Relaxed point defects in Zn2SiTe4 (I-4)

Each is one defect in a periodic cell, named by the atoms that it adds and removes. Nearby atoms may have rearranged, and its site needn't be the most stable one. Unless it was free, the lattice is the bulk crystal's, which may come from another functional.

Te in place of one Zn atom (Si8Te33Zn15, charge +2), relaxed in r2SCAN+rVV10:
56
Lattice="-11.7311 0 0 0 -11.7311 0 -5.8656 -5.8656 11.8372" pbc="T T T"
Te -9.872 -10.559 1.388
Te -1.769 -7.114 1.528
Te -4.2 -4.509 1.542
Te -1.652 -1.428 1.531
Te -4.219 -10.327 1.578
Te -7.513 -7.285 1.554
Te -10.065 -4.454 1.568
Te -7.464 -1.429 1.553
Te -11.671 -8.881 2.949
Zn -11.737 -2.938 2.933
Zn -5.873 -8.799 2.96
Zn -5.826 -2.965 2.989
Te -10.261 -13.008 4.354
Te -4.349 -13.045 4.419
Te -13.596 -10.687 4.41
Te -7.384 -10.426 4.366
Te -4.391 -7.138 4.376
Te -13.239 -4.554 4.371
Te -7.39 -4.52 4.412
Te -9.946 -6.827 4.461
Si -11.806 -11.78 5.934
Zn -8.751 -8.77 5.938
Zn -2.997 -8.762 5.944
Zn -8.823 -14.595 5.954
Si -5.884 -11.71 5.956
Si -5.88 -5.857 5.969
Si -11.709 -5.783 5.968
Zn -14.66 -2.972 5.965
Te -10.497 -10.176 7.407
Te -12.97 -7.424 7.444
Te -13.029 -13.301 7.543
Te -7.146 -13.253 7.515
Te -4.597 -10.194 7.518
Te -7.13 -7.393 7.548
Te -4.58 -4.342 7.52
Te -10.44 -4.277 7.551
Zn -8.835 -11.701 8.803
Zn -14.629 -5.889 8.82
Zn -14.679 -11.734 8.876
Zn -8.796 -5.85 8.886
Te -13.087 -15.98 10.23
Te -7.305 -10.098 10.247
Te -16.158 -7.523 10.221
Te -10.319 -7.514 10.244
Te -7.284 -15.918 10.299
Te -16.195 -13.39 10.274
Te -10.336 -13.322 10.263
Te -13.157 -10.086 10.26
Zn -5.919 -5.95 11.734
Si -14.585 -14.655 11.763
Si -8.865 -14.664 11.818
Zn -17.532 -11.664 11.78
Zn -11.769 -11.717 11.814
Si -14.663 -8.797 11.823
Si -8.805 -8.809 11.807
Zn -11.691 -5.884 11.812

Te in place of one Zn atom (Si8Te33Zn15, charge +1, atomic moments summing to 0.6 μB), relaxed in r2SCAN+rVV10:
56
Lattice="-11.7311 0 0 0 -11.7311 0 -5.8656 -5.8656 11.8372" pbc="T T T"
Te -9.836 -10.586 1.276
Te -7.529 -7.268 1.533
Te -1.685 -7.237 1.55
Te -10.1 -4.468 1.548
Te -4.173 -4.516 1.545
Te -1.653 -1.414 1.523
Te -4.228 -10.307 1.557
Te -7.445 -1.48 1.557
Zn -5.885 -8.79 2.934
Zn -11.747 -2.941 2.924
Zn -5.796 -2.992 2.952
Te -11.316 -9.172 3.321
Te -10.273 -13.005 4.347
Te -4.373 -13.025 4.383
Te -13.566 -10.639 4.432
Te -7.411 -10.394 4.362
Te -4.4 -7.127 4.361
Te -13.265 -4.55 4.358
Te -7.381 -4.5 4.393
Te -9.965 -6.805 4.51
Zn -8.831 -14.598 5.937
Si -11.825 -11.791 5.945
Si -5.903 -11.701 5.928
Zn -3.012 -8.733 5.946
Zn -2.944 -2.941 5.936
Zn -8.746 -8.735 5.966
Si -11.741 -5.759 5.976
Si -5.889 -5.844 5.956
Te -10.502 -10.177 7.402
Te -13.04 -13.319 7.547
Te -7.169 -13.233 7.498
Te -4.603 -10.195 7.499
Te -13.003 -7.392 7.457
Te -4.582 -4.325 7.498
Te -7.102 -7.376 7.571
Te -10.446 -4.273 7.552
Zn -8.847 -11.684 8.818
Zn -14.659 -5.867 8.843
Zn -14.681 -11.732 8.86
Zn -8.799 -5.847 8.885
Te -13.081 -15.974 10.221
Te -16.208 -13.364 10.248
Te -10.343 -13.319 10.247
Te -7.306 -10.087 10.249
Te -16.171 -7.539 10.218
Te -10.33 -7.503 10.246
Te -7.307 -15.907 10.277
Te -13.16 -10.09 10.254
Si -14.604 -14.633 11.727
Zn -5.938 -5.927 11.704
Si -8.837 -14.611 11.83
Zn -11.743 -11.709 11.811
Zn -5.893 -11.728 11.815
Si -14.668 -8.811 11.826
Si -8.814 -8.803 11.809
Zn -11.709 -5.881 11.828

Te in place of one Si atom (Si7Te33Zn16, charge +2), relaxed in r2SCAN+rVV10:
56
Lattice="-11.7311 0 0 0 -11.7311 0 -5.8656 -5.8656 11.8372" pbc="T T T"
Si -2.92 -8.77 0.018
Zn -11.727 -5.852 0.03
Si -2.909 -2.959 0.001
Si -8.829 -2.946 0.016
Te -10.067 -10.322 1.548
Te -7.514 -7.253 1.545
Te -1.643 -1.401 1.536
Te -4.222 -10.307 1.591
Te -1.667 -7.217 1.576
Te -10.051 -4.515 1.588
Te -4.203 -4.465 1.565
Te -7.514 -1.418 1.583
Zn -11.743 -8.775 2.873
Zn -11.72 -2.951 2.874
Zn -5.896 -8.764 2.967
Zn -5.838 -2.955 2.971
Te -10.024 -13.063 4.126
Te -13.455 -10.373 4.088
Te -4.356 -7.108 4.325
Te -7.38 -4.613 4.313
Te -4.345 -13.064 4.426
Te -7.375 -10.405 4.393
Te -10.245 -7.214 4.372
Te -13.236 -4.495 4.372
Zn -2.954 -8.759 5.849
Te -11.785 -11.778 5.931
Si -5.861 -11.725 5.945
Si -11.737 -5.859 5.897
Si -5.887 -5.885 5.917
Zn -8.739 -2.964 5.859
Zn -8.773 -8.77 5.966
Zn -14.701 -2.988 6.015
Te -10.397 -4.349 7.431
Te -7.195 -13.241 7.482
Te -4.494 -10.226 7.462
Te -13.036 -7.391 7.451
Te -7.105 -7.429 7.51
Te -4.657 -4.361 7.507
Te -10.412 -10.019 7.711
Te -13.075 -13.593 7.857
Zn -14.724 -5.901 8.819
Zn -8.744 -5.844 8.823
Zn -14.684 -11.77 8.935
Zn -8.781 -11.722 8.932
Te -13.221 -15.926 10.224
Te -10.264 -7.516 10.219
Te -7.295 -15.94 10.295
Te -16.264 -13.359 10.283
Te -10.321 -13.363 10.3
Te -13.171 -10.082 10.295
Te -7.239 -10.094 10.293
Te -16.194 -7.505 10.287
Zn -5.858 -17.582 11.818
Si -14.713 -14.604 11.835
Zn -11.726 -11.706 11.835
Zn -11.686 -5.885 11.803

Zn in place of one Te atom (Si8Te31Zn17, charge +2), relaxed in r2SCAN+rVV10:
56
Lattice="-11.7311 0 0 0 -11.7311 0 -5.8656 -5.8656 11.8372" pbc="T T T"
Si -2.938 -8.79 0.009
Zn -11.707 -5.865 0.021
Zn -5.88 -5.84 0.024
Si -2.993 -2.897 0.033
Te -7.496 -1.4 1.543
Te -10.066 -10.359 1.568
Te -4.24 -10.324 1.567
Te -7.543 -7.256 1.553
Te -1.656 -7.252 1.567
Te -10.049 -4.464 1.571
Te -4.208 -4.477 1.596
Te -1.662 -1.375 1.564
Zn -11.756 -8.844 2.866
Zn -5.888 -8.763 2.907
Zn -11.799 -2.996 2.855
Zn -5.873 -2.934 2.93
Te -10.286 -13.061 4.302
Te -7.4 -4.564 4.344
Te -4.348 -13.035 4.389
Te -7.409 -10.456 4.352
Te -13.284 -10.399 4.385
Te -10.26 -7.272 4.424
Te -4.375 -7.161 4.369
Te -13.25 -4.594 4.359
Si -11.823 -11.809 5.848
Zn -8.545 -8.619 5.838
Si -5.847 -11.713 5.932
Si -5.86 -5.822 5.916
Zn -14.639 -2.954 5.921
Zn -8.883 -2.974 5.851
Zn -2.984 -8.768 5.964
Si -11.746 -5.885 5.951
Zn -9.858 -10.662 6.922
Te -7.294 -13.196 7.424
Te -12.99 -13.273 7.53
Te -4.595 -10.21 7.522
Te -12.984 -7.458 7.508
Te -10.452 -4.351 7.485
Te -4.566 -4.318 7.499
Te -7.089 -7.351 7.562
Zn -14.673 -11.749 8.885
Zn -14.627 -5.872 8.872
Zn -8.821 -5.86 8.893
Zn -8.617 -11.779 9.154
Te -13.123 -10.107 10.246
Te -10.35 -7.532 10.225
Te -7.295 -15.952 10.288
Te -13.154 -15.932 10.28
Te -16.22 -13.361 10.268
Te -10.345 -13.343 10.277
Te -7.246 -9.982 10.334
Te -16.156 -7.487 10.274
Si -14.694 -14.658 11.833
Si -14.635 -8.798 11.824
Zn -11.726 -5.872 11.797
Zn -5.859 -5.867 11.824

Zn in place of one Te atom (Si8Te31Zn17, charge -2), relaxed in r2SCAN+rVV10:
56
Lattice="-11.7311 0 0 0 -11.7311 0 -5.8656 -5.8656 11.8372" pbc="T T T"
Si -8.788 -8.838 0.004
Si -2.994 -8.825 -0.001
Si -2.886 -2.957 0.002
Zn -11.706 -5.885 0.089
Te -7.449 -7.325 1.535
Te -7.489 -1.404 1.536
Te -10.08 -10.357 1.584
Te -4.231 -10.416 1.581
Te -1.646 -7.327 1.563
Te -9.995 -4.457 1.597
Te -4.216 -4.472 1.56
Te -1.6 -1.427 1.558
Zn -5.878 -2.949 2.935
Zn -5.863 -8.886 2.98
Zn -11.77 -8.846 2.987
Zn -11.678 -2.934 2.991
Te -10.233 -7.076 4.196
Te -13.35 -10.481 4.28
Te -13.274 -4.552 4.344
Te -4.395 -13.049 4.37
Te -7.429 -10.382 4.422
Te -4.378 -7.159 4.358
Te -7.382 -4.534 4.404
Te -10.302 -12.977 4.454
Si -11.722 -5.886 5.847
Si -5.916 -11.734 5.924
Zn -2.93 -8.829 5.853
Zn -2.95 -2.926 5.902
Zn -8.804 -14.58 5.95
Zn -9.037 -8.689 6.046
Si -5.85 -5.845 5.952
Si -11.811 -11.571 6.059
Zn -10.254 -10.275 7.281
Te -12.916 -7.512 7.419
Te -13.085 -13.303 7.466
Te -4.573 -10.216 7.461
Te -7.123 -7.386 7.453
Te -10.451 -4.374 7.45
Te -4.501 -4.372 7.495
Te -7.157 -13.216 7.55
Zn -14.687 -11.783 8.842
Zn -8.892 -11.477 8.79
Zn -14.544 -5.926 8.807
Zn -8.777 -5.887 8.83
Te -10.208 -13.292 10.198
Te -13.126 -10.156 10.248
Te -10.272 -7.564 10.23
Te -16.119 -7.484 10.236
Te -13.104 -15.976 10.276
Te -7.305 -15.981 10.279
Te -16.19 -13.374 10.316
Te -7.196 -10.11 10.356
Zn -11.668 -11.789 11.781
Si -14.627 -8.802 11.811
Zn -17.574 -5.873 11.806
Zn -11.681 -5.92 11.804

Zn in place of one Te atom (Si8Te31Zn17, charge +1, atomic moments summing to 0.6 μB), relaxed in r2SCAN+rVV10:
56
Lattice="-11.7311 0 0 0 -11.7311 0 -5.8656 -5.8656 11.8372" pbc="T T T"
Zn -11.691 -5.87 0.03
Si -2.967 -2.913 0.027
Te -4.241 -10.309 1.526
Te -7.527 -7.265 1.543
Te -7.487 -1.401 1.544
Te -10.068 -10.356 1.57
Te -1.642 -7.249 1.565
Te -10.039 -4.461 1.584
Te -4.213 -4.482 1.583
Te -1.66 -1.386 1.566
Zn -11.762 -8.846 2.896
Zn -5.895 -8.793 2.922
Zn -11.763 -2.967 2.898
Zn -5.882 -2.955 2.932
Te -10.293 -13.037 4.327
Te -13.343 -10.419 4.31
Te -4.355 -13.056 4.366
Te -7.397 -10.461 4.377
Te -4.391 -7.162 4.36
Te -13.228 -4.615 4.351
Te -7.416 -4.563 4.364
Te -10.23 -7.347 4.489
Si -11.838 -11.719 5.866
Si -5.847 -11.75 5.932
Zn -2.966 -8.785 5.912
Si -11.727 -5.902 5.95
Si -5.868 -5.833 5.923
Zn -14.633 -2.961 5.906
Zn -8.864 -2.927 5.879
Zn -8.561 -8.735 5.988
Zn -10.098 -10.524 7.089
Te -13.018 -13.267 7.492
Te -7.228 -13.229 7.468
Te -4.587 -10.209 7.489
Te -12.978 -7.479 7.492
Te -10.454 -4.35 7.485
Te -4.541 -4.344 7.483
Te -7.072 -7.342 7.59
Zn -14.681 -11.754 8.862
Zn -14.611 -5.89 8.862
Zn -8.826 -5.855 8.896
Zn -8.677 -11.61 8.954
Te -10.295 -13.284 10.215
Te -13.137 -10.118 10.249
Te -10.337 -7.545 10.23
Te -7.297 -15.951 10.287
Te -13.144 -15.933 10.262
Te -16.206 -13.366 10.271
Te -16.146 -7.484 10.28
Te -7.223 -10.011 10.352
Si -14.682 -14.668 11.83
Si -8.805 -14.621 11.819
Zn -11.73 -11.728 11.832
Si -14.636 -8.799 11.833
Zn -11.729 -5.877 11.784
Zn -5.864 -5.864 11.831

Zn in place of one Te atom (Si8Te31Zn17, charge -1, atomic moments summing to 0.5 μB), relaxed in r2SCAN+rVV10:
56
Lattice="-11.7311 0 0 0 -11.7311 0 -5.8656 -5.8656 11.8372" pbc="T T T"
Si -8.8 -8.822 0.001
Si -2.914 -2.941 0.017
Zn -11.691 -5.87 0.072
Te -4.229 -10.359 1.531
Te -7.473 -7.299 1.535
Te -7.493 -1.407 1.539
Te -10.079 -10.353 1.58
Te -1.638 -7.295 1.564
Te -10.009 -4.452 1.603
Te -4.217 -4.478 1.571
Te -1.625 -1.411 1.567
Zn -5.892 -2.963 2.937
Zn -11.772 -8.851 2.973
Zn -5.861 -8.844 2.952
Zn -11.698 -2.928 2.971
Te -13.387 -10.458 4.262
Te -13.235 -4.596 4.334
Te -4.386 -13.064 4.353
Te -10.316 -12.974 4.421
Te -7.4 -10.415 4.386
Te -10.201 -7.22 4.351
Te -4.391 -7.147 4.359
Te -7.415 -4.541 4.396
Zn -8.828 -14.578 5.929
Si -5.883 -11.748 5.919
Zn -2.942 -8.808 5.863
Si -11.706 -5.9 5.887
Si -5.874 -5.841 5.941
Zn -2.935 -2.958 5.885
Si -11.859 -11.583 5.989
Zn -8.805 -8.805 6.071
Zn -10.244 -10.388 7.247
Te -12.936 -7.499 7.441
Te -13.084 -13.29 7.455
Te -7.168 -13.212 7.526
Te -4.579 -10.211 7.46
Te -7.104 -7.37 7.519
Te -10.454 -4.355 7.462
Te -4.514 -4.372 7.481
Zn -14.696 -11.78 8.843
Zn -8.79 -11.47 8.827
Zn -14.572 -5.922 8.831
Zn -8.805 -5.872 8.854
Te -10.221 -13.276 10.19
Te -13.138 -10.151 10.247
Te -10.296 -7.556 10.237
Te -13.126 -15.957 10.265
Te -7.3 -15.973 10.277
Te -16.202 -13.371 10.304
Te -16.13 -7.493 10.256
Te -7.19 -10.062 10.365
Si -8.824 -14.65 11.816
Zn -11.682 -11.771 11.794
Si -14.63 -8.809 11.821
Zn -17.583 -5.873 11.819
Zn -11.707 -5.899 11.791

Si in place of one Te atom (Si9Te31Zn16, charge -2), relaxed in r2SCAN+rVV10:
56
Lattice="-11.7311 0 0 0 -11.7311 0 -5.8656 -5.8656 11.8372" pbc="T T T"
Si -2.96 -8.8 0.003
Te -7.46 -7.272 1.527
Te -4.207 -4.462 1.549
Te -7.507 -1.421 1.538
Te -10.067 -10.32 1.572
Te -4.214 -10.349 1.593
Te -1.627 -7.3 1.555
Te -10.095 -4.512 1.574
Te -1.607 -1.428 1.551
Zn -5.869 -2.94 2.932
Zn -11.745 -8.816 2.996
Zn -5.878 -8.826 2.981
Zn -11.693 -2.944 2.967
Te -10.241 -13.015 4.371
Te -4.381 -13.025 4.359
Te -13.205 -10.484 4.378
Te -7.429 -10.374 4.419
Te -10.203 -7.182 4.377
Te -4.349 -7.166 4.373
Te -13.253 -4.563 4.354
Te -7.377 -4.559 4.359
Zn -14.638 -14.627 5.915
Zn -8.786 -14.604 5.888
Si -5.901 -11.715 5.913
Zn -14.611 -8.834 5.881
Si -11.72 -5.869 5.903
Si -5.88 -5.879 5.932
Si -11.583 -11.563 6.107
Zn -9.109 -8.972 6.179
Te -12.98 -13.276 7.456
Te -7.181 -13.206 7.504
Te -4.547 -10.218 7.461
Te -12.988 -7.408 7.482
Te -7.159 -7.431 7.46
Te -10.416 -4.343 7.459
Te -4.589 -4.318 7.464
Si -10.628 -10.127 7.607
Zn -9.031 -11.537 8.594
Zn -14.591 -11.743 8.813
Zn -14.655 -5.862 8.819
Zn -8.754 -5.872 8.831
Te -10.254 -13.346 10.234
Te -13.088 -10.058 10.202
Te -13.145 -15.976 10.281
Te -7.285 -15.961 10.296
Te -16.142 -13.335 10.255
Te -7.326 -10.144 10.254
Te -16.163 -7.505 10.256
Te -10.277 -7.481 10.26
Si -14.655 -14.659 11.831
Zn -11.686 -11.733 11.756
Zn -5.88 -11.731 11.81
Si -14.654 -8.845 11.822
Si -8.767 -8.806 11.815
Zn -17.564 -5.874 11.821
Zn -11.707 -5.881 11.828

Si in place of one Zn atom (Si17Te64Zn31, charge +2), relaxed in r2SCAN+rVV10:
112
Lattice="11.7311 11.7311 0 -11.7311 11.7311 0 0 11.7311 11.8372" pbc="T T T"
Si 2.975 2.993 0.005
Si -2.914 8.793 0.001
Zn -5.834 11.709 0.001
Zn 0.004 11.729 0
Si 8.783 14.581 0.012
Zn -0.014 17.577 -0.001
Zn 5.827 17.59 0.007
Si 2.935 20.506 -0.001
Te -4.235 7.271 1.538
Te -4.224 13.148 1.548
Te -1.614 4.44 1.629
Te 1.65 7.322 1.572
Te -7.509 10.32 1.554
Te -1.656 10.336 1.57
Te 4.208 10.339 1.581
Te 1.626 13.146 1.56
Te 7.47 13.124 1.587
Te -10.134 13.165 1.607
Te -7.49 16.213 1.595
Te -1.656 16.192 1.577
Te 4.196 16.188 1.571
Te -4.238 19.003 1.564
Te 1.63 18.997 1.551
Te -1.676 22.016 1.593
Zn 5.859 8.806 2.937
Si 0.004 2.939 2.959
Zn 0.002 8.841 2.961
Zn -5.83 14.671 2.966
Zn 0 14.675 2.96
Zn 5.832 14.675 2.963
Zn 0.002 20.505 2.96
Zn 5.874 20.533 2.982
Te -1.529 7.184 4.341
Te -4.316 10.444 4.339
Te -7.338 12.999 4.339
Te -10.211 16.272 4.293
Te 1.54 16.308 4.345
Te 7.366 16.329 4.337
Te 1.564 22.151 4.32
Te -1.485 24.795 4.312
Te 1.539 10.457 4.352
Te -1.507 13.024 4.356
Te 4.345 13.02 4.366
Te -4.313 16.309 4.353
Te -7.379 18.888 4.38
Te -1.506 18.875 4.366
Te 4.35 18.887 4.353
Te -4.33 22.163 4.369
Zn 2.932 8.819 5.913
Si -0.002 11.727 5.919
Zn -2.929 14.643 5.918
Zn 2.92 14.663 5.919
Zn 8.727 14.733 5.93
Si -5.851 17.574 5.92
Si 0.017 17.58 5.921
Si 5.852 17.603 5.931
Si 11.669 17.614 5.913
Zn -2.947 20.481 5.916
Zn 2.943 20.502 5.927
Zn 8.775 20.536 5.929
Si 0.078 23.419 5.911
Si 5.892 23.439 5.926
Si -5.87 23.457 5.92
Zn 2.992 26.297 5.924
Te -1.322 21.974 7.431
Te -1.298 10.206 7.475
Te -4.58 13.257 7.496
Te 1.271 13.264 7.491
Te -7.191 16.071 7.459
Te -1.295 16.069 7.474
Te 4.553 16.083 7.482
Te -10.44 19.089 7.45
Te -4.595 19.108 7.51
Te 1.27 19.134 7.492
Te 7.139 19.128 7.494
Te -7.166 21.948 7.491
Te 4.56 21.945 7.474
Te -4.575 24.987 7.481
Te 1.281 24.994 7.479
Te -1.312 27.802 7.468
Zn -2.934 11.724 8.868
Zn 2.913 11.743 8.86
Zn -2.918 17.59 8.865
Zn 2.934 17.628 8.868
Zn 8.778 17.61 8.887
Zn -2.924 23.486 8.898
Zn 2.952 23.472 8.891
Zn 2.925 29.316 8.895
Te -7.266 19.242 10.25
Te -1.383 13.37 10.277
Te -4.408 15.963 10.33
Te 1.422 15.96 10.288
Te -1.391 19.22 10.28
Te 4.473 19.247 10.263
Te -10.308 21.837 10.298
Te -4.429 21.809 10.263
Te 1.426 21.83 10.274
Te 7.289 21.823 10.28
Te -7.292 25.087 10.307
Te -1.388 25.114 10.266
Te 4.481 25.115 10.267
Te -4.449 27.68 10.278
Te 1.416 27.676 10.279
Te -1.397 30.964 10.263
Zn 0.082 17.649 11.828
Zn 5.879 17.606 11.822
Si 2.957 20.543 11.826
Zn 5.847 23.44 11.829
Zn 11.64 23.386 11.831
Si -2.918 26.395 11.834
Si 2.933 26.376 11.835
Si -2.941 32.231 11.828

Zn in place of one Si atom (Si15Te64Zn33, charge -2), relaxed in r2SCAN+rVV10:
112
Lattice="11.7311 11.7311 0 -11.7311 11.7311 0 0 11.7311 11.8372" pbc="T T T"
Si -2.933 2.934 0
Zn -5.873 11.696 0.002
Si -8.807 14.639 0.01
Si 2.948 14.663 -0.001
Zn -5.87 17.579 -0.001
Zn 5.86 17.588 0
Si -2.91 20.529 0.013
Si 2.944 20.513 0.005
Zn -0.009 23.452 0.04
Te 1.617 13.149 1.539
Te 7.492 13.138 1.541
Te -4.248 13.151 1.549
Te 1.623 19 1.539
Te -1.659 4.475 1.55
Te -4.248 7.289 1.561
Te 1.628 7.284 1.55
Te -7.526 10.338 1.563
Te -1.647 10.329 1.552
Te 4.214 10.317 1.564
Te -10.131 13.17 1.586
Te -7.516 16.178 1.568
Te -1.658 16.185 1.56
Te 4.22 16.19 1.581
Te -4.246 19.018 1.552
Te -1.637 22.035 1.605
Zn -0.008 8.808 2.948
Zn -5.889 8.813 2.952
Zn 5.868 8.815 2.975
Zn -5.874 14.659 2.976
Zn -0.001 14.677 2.95
Zn 5.884 14.67 2.957
Zn 11.648 14.664 3.019
Zn 0.071 20.548 3.024
Te -4.34 10.44 4.348
Te -10.202 16.3 4.349
Te 1.588 22.15 4.308
Te -4.325 22.17 4.345
Te -1.568 24.773 4.313
Te -1.502 7.168 4.369
Te 1.532 10.434 4.351
Te -7.386 13.028 4.368
Te -1.505 13.031 4.364
Te 4.364 13.026 4.358
Te -4.338 16.306 4.352
Te 1.528 16.3 4.356
Te 7.401 16.306 4.355
Te -7.369 18.886 4.365
Te -1.508 18.887 4.357
Te 4.354 18.897 4.372
Si 0.007 11.721 5.918
Zn -2.941 14.663 5.922
Zn 2.936 14.652 5.911
Si -5.86 17.586 5.937
Si 0.001 17.603 5.919
Si 5.871 17.588 5.897
Zn -8.803 20.509 5.922
Zn 8.78 20.521 5.915
Zn 2.89 20.571 5.866
Si 5.854 23.449 5.917
Si -5.843 23.456 5.913
Zn 0.004 23.45 5.917
Zn -2.902 26.337 5.858
Si 0.01 29.303 5.918
Zn -2.898 20.55 5.962
Zn 2.875 26.35 5.975
Te -1.314 10.218 7.471
Te -4.584 13.254 7.482
Te 1.284 13.255 7.486
Te -7.175 16.078 7.464
Te -1.31 16.086 7.473
Te 4.562 16.082 7.465
Te -10.452 19.117 7.49
Te -4.586 19.125 7.477
Te 1.279 19.131 7.487
Te 7.138 19.119 7.484
Te -7.176 21.95 7.463
Te -1.331 21.877 7.505
Te 4.555 21.95 7.475
Te -4.583 24.986 7.484
Te 1.295 25.042 7.535
Te -1.311 27.802 7.465
Zn -2.92 23.391 8.805
Zn 2.925 23.551 8.817
Zn -2.936 11.746 8.884
Zn -2.927 17.631 8.878
Zn 2.921 17.607 8.853
Zn 8.803 17.599 8.856
Zn -8.795 23.467 8.885
Zn 2.93 29.321 8.881
Te 1.456 21.845 10.248
Te -1.412 25.082 10.224
Te -1.398 13.368 10.282
Te -4.434 15.973 10.268
Te 1.432 15.964 10.284
Te -7.266 19.234 10.26
Te -1.384 19.245 10.274
Te 4.46 19.227 10.268
Te -10.305 21.832 10.296
Te -4.45 21.824 10.291
Te 7.298 21.822 10.287
Te -7.262 25.103 10.272
Te 4.483 25.112 10.285
Te -4.43 27.69 10.279
Te 1.419 27.689 10.291
Te -1.405 30.962 10.269
Zn -0.023 17.591 11.834
Si -2.934 20.518 11.829
Si 2.929 20.529 11.823
Zn -0.004 23.453 11.791
Zn 5.858 23.466 11.835
Si -2.912 26.363 11.819
Zn 0.01 29.316 11.834
